Relaxed point defects in Li2Cr2O7 (C2/c)

Each is one defect in a periodic cell, named by the atoms that it adds and removes. Nearby atoms may have rearranged, and its site needn't be the most stable one. Unless it was free, the lattice is the bulk crystal's, which may come from another functional.

F in place of one O atom (Cr16FLi16O55, atomic moments summing to 0.9 μB), loosely relaxed in r2SCAN:
88
Lattice="-3.7503 0 -9.2738 7.463 -8.2091 -0.0075 -7.463 -8.2091 0.0075" pbc="T T T"
Li -4.246 -15.013 -9.087
Li -7.986 -10.885 -9.073
Li -0.511 -10.938 -9.052
Li -4.238 -6.787 -9.068
O 1.413 -6.971 -8.257
O -2.323 -2.859 -8.251
O -2.309 -11.101 -8.23
O 0.459 -9.425 -8.154
O -6.033 -6.983 -8.243
O -3.284 -13.542 -8.11
O -6.982 -9.437 -8.134
O -3.249 -5.32 -8.132
O 0.395 -12.429 -7.975
O -3.339 -8.312 -7.964
O 4.13 -8.314 -7.979
O 0.392 -4.191 -7.976
Cr -3.105 -12.167 -7.312
Cr -6.815 -8.064 -7.328
Cr 0.635 -8.055 -7.346
Cr -3.089 -3.945 -7.33
O -8.399 -7.417 -6.955
O -0.946 -7.409 -6.951
O -4.684 -11.497 -6.945
O -4.682 -3.315 -6.943
Cr -6.268 -12.151 -6.579
Cr -9.988 -8.058 -6.58
Cr -2.533 -8.053 -6.578
Cr -6.265 -3.964 -6.579
O 1.453 -8.319 -5.967
O -2.302 -12.426 -5.924
O -6.01 -8.325 -5.942
O -2.273 -4.195 -5.948
O -2.37 -9.427 -5.773
O -6.107 -5.338 -5.777
O 1.364 -5.324 -5.795
O -2.37 -1.223 -5.783
O -3.301 -15.182 -5.673
O -7.056 -11.082 -5.659
O 0.414 -11.09 -5.673
O -3.312 -6.969 -5.666
Li 2.37 -6.782 -4.909
Li -1.39 -10.894 -4.84
Li -5.112 -6.797 -4.841
Li -1.386 -2.669 -4.821
Li 1.351 -9.679 -4.502
Li -2.37 -13.752 -4.408
Li -6.131 -9.629 -4.406
Li -2.374 -5.523 -4.431
O -0.415 -9.435 -3.62
O 3.277 -5.372 -3.607
O -4.174 -5.321 -3.622
O -0.45 -1.238 -3.601
O -1.376 -15.182 -3.49
O -5.105 -11.108 -3.514
O 2.369 -11.063 -3.483
F 2.289 -8.116 -3.456
O -1.37 -6.988 -3.497
O -1.483 -12.197 -3.322
O -5.174 -8.116 -3.338
O -1.477 -4.009 -3.324
Cr -1.196 -8.362 -2.696
Cr 6.222 -8.358 -2.7
Cr 2.512 -4.266 -2.705
Cr -4.943 -4.244 -2.693
O 4.64 -8.971 -2.353
O 0.928 -13.091 -2.34
O -2.779 -9.007 -2.307
O 0.925 -4.898 -2.318
Cr -0.655 -12.451 -1.948
Cr -4.376 -8.371 -1.947
Cr -0.667 -4.265 -1.941
Cr 3.058 -8.349 -1.826
O -4.139 -12.208 -1.316
O -7.896 -8.11 -1.288
O -0.368 -8.099 -1.321
O -4.136 -4.022 -1.302
O -0.489 -11.075 -1.147
O -4.224 -6.997 -1.143
O 3.238 -6.946 -1.086
O -0.511 -2.895 -1.132
O -1.422 -13.529 -1.021
O -5.164 -9.453 -1.039
O 2.277 -9.5 -1.012
O -1.438 -5.355 -1.028
Li 0.486 -9.646 -0.17
Li -3.227 -5.548 -0.206
Li 4.254 -5.491 -0.209
Li 0.484 -1.407 -0.231
